Relaxed structures from a DFT study of the aqueous cleavage of the Si-O bond of SiF3-OGe(OH)3 (a cluster model of SiGe's oxide) by HF; 3 further explicit waters

They can include metastable forms and fragments. Learned potentials proposed many of the starting structures.

The reactants' complex (4 F, 1 Ge, 10 H, 7 O and 1 Si atoms, singlet), relaxed in B3LYP-D4 in a continuum of water:
23
pbc="F F F"
O -1.691 -1.011 -0.888
Ge -1.605 0.418 0.13
O -0.57 1.709 -0.489
O -3.218 0.971 0.578
O -0.913 0.004 1.726
Si -0.315 -1.109 2.668
F -1.333 -1.491 3.828
F 0.026 -2.468 1.925
F 1.002 -0.618 3.401
F 2.228 -0.739 0.501
O 0.474 1.057 -2.836
O 0.844 -1.45 -1.732
O 1.87 1.634 0.7
H -0.792 -1.264 -1.232
H -0.234 1.515 -1.418
H -3.72 1.317 -0.179
H 2.092 0.274 0.61
H 0.66 0.116 -2.607
H -0.16 1.02 -3.569
H 1.413 -1.295 -0.945
H 1.156 -2.273 -2.137
H 1.828 1.91 1.63
H 0.958 1.773 0.334

The products' complex (4 F, 1 Ge, 10 H, 7 O and 1 Si atoms, singlet), relaxed in B3LYP-D4 in a continuum of water:
23
pbc="F F F"
O 1.496 -0.628 -0.967
Ge 1.331 1.095 -1.356
O -0.416 1.328 -1.699
O 1.907 2.153 -0.066
O 2.322 1.527 -2.75
Si -0.172 -0.133 2.714
F 0.254 -1.216 3.852
F 0.582 -1.1 1.535
F -0.891 0.841 3.879
F 0.903 1.064 2.378
O -1.604 -0.272 1.863
O -1.971 -0.491 -0.688
O -0.559 -2.334 -1.731
H 1.225 -0.805 -0.036
H -0.687 2.259 -1.773
H 1.598 1.852 0.811
H -0.467 -3.155 -1.222
H -1.456 0.293 -1.071
H -2.36 0.191 2.256
H -1.827 -0.459 0.319
H 1.979 1.162 -3.583
H 0.29 -1.849 -1.603
H -1.478 -1.322 -1.061

An intermediate (4 F, 1 Ge, 10 H, 7 O and 1 Si atoms, singlet), relaxed in B3LYP-D4 in a continuum of water:
23
pbc="F F F"
O 2.658 -2.128 -0.101
Ge 1.177 -1.225 0.247
O 1.335 -0.15 1.66
O -0.124 -2.422 0.408
O 0.562 -0.19 -1.024
Si 1.076 1.215 -1.724
F 2.697 0.927 -1.354
F 1.427 1.259 -3.313
F 1.132 2.613 -0.885
F -0.566 1.581 -2.118
O -2.645 -1.408 0.035
O -2.211 1.085 -0.113
O -0.793 1.58 1.933
H 3.447 -1.56 -0.12
H 1.704 -0.581 2.449
H 0.025 -3.091 1.097
H -1.646 1.269 -0.911
H -1.769 -1.846 0.165
H -3.005 -1.78 -0.786
H -1.635 1.312 0.724
H -2.399 0.062 -0.088
H -0.447 2.486 1.922
H 0.001 0.993 1.898

An intermediate (4 F, 1 Ge, 10 H, 7 O and 1 Si atoms, singlet), relaxed in B3LYP-D4 in a continuum of water:
23
pbc="F F F"
O -2.516 -0.616 0.141
Ge -0.992 -1.052 -0.617
O -1.479 -1.681 -2.194
O -0.03 -2.224 0.343
O 0.125 0.332 -0.659
Si 1.781 0.322 -1.367
F 1.341 1.377 -2.578
F 2.193 1.529 -0.276
F 3.362 0.206 -1.902
F 1.347 -1.064 -2.232
O -0.458 2.203 0.776
O 2.301 -0.954 0.037
O -2.158 1.011 2.365
H -2.407 -0.096 0.973
H -0.696 -1.829 -2.753
H -0.233 -3.158 0.168
H 1.566 -1.579 0.282
H -1.089 1.822 1.467
H -1.794 0.605 3.169
H -0.168 1.344 0.101
H 2.593 -0.528 0.861
H 0.341 2.51 1.239
H -2.932 1.521 2.656

An intermediate (4 F, 1 Ge, 10 H, 7 O and 1 Si atoms, singlet), relaxed in B3LYP-D4 in a continuum of water:
23
pbc="F F F"
O -3.04 0.517 -0.123
Ge -1.686 -0.439 -0.729
O -0.942 0.216 -2.187
O -2.359 -2.046 -0.938
O -0.417 -0.446 0.589
Si 1.015 -1.636 0.773
F 0.11 -2.59 1.79
F 2.348 -2.626 0.814
F 0.397 -2.389 -0.608
F 1.551 -0.64 1.992
O 2.001 -0.516 -0.413
O -0.198 1.982 1.518
O 0.996 1.826 -0.99
H -2.915 1.471 -0.256
H -0.247 0.872 -1.943
H -1.647 -2.708 -0.995
H 0.352 2.136 2.303
H 1.652 0.408 -0.634
H 2.22 -0.938 -1.261
H -1.041 2.43 1.695
H -0.34 0.445 1.064
H 1.578 2.528 -1.319
H 0.612 2.143 -0.142

An intermediate (4 F, 1 Ge, 10 H, 7 O and 1 Si atoms, singlet), relaxed in B3LYP-D4 in a continuum of water:
23
pbc="F F F"
O 1.777 -1.36 0.838
Ge 0.064 -1.836 0.891
O -0.722 -1.48 2.42
O -0.168 -3.543 0.523
O -0.689 -0.79 -0.376
Si -1.789 0.941 -0.206
F -2.72 2.312 -0.121
F -2.442 0.262 1.211
F -2.899 0.087 -1.124
F -0.981 1.399 -1.617
O -0.451 1.561 0.72
O 1.646 1.226 -2.366
O 1.948 1.201 0.184
H 2.337 -1.804 1.498
H -1.454 -0.845 2.267
H 0.459 -3.878 -0.14
H 1.961 1.229 -0.839
H 0.932 1.395 0.436
H -0.606 1.6 1.674
H 1.953 2.024 -2.826
H -0.905 -1.266 -1.197
H 2.073 0.243 0.443
H 0.673 1.321 -2.294
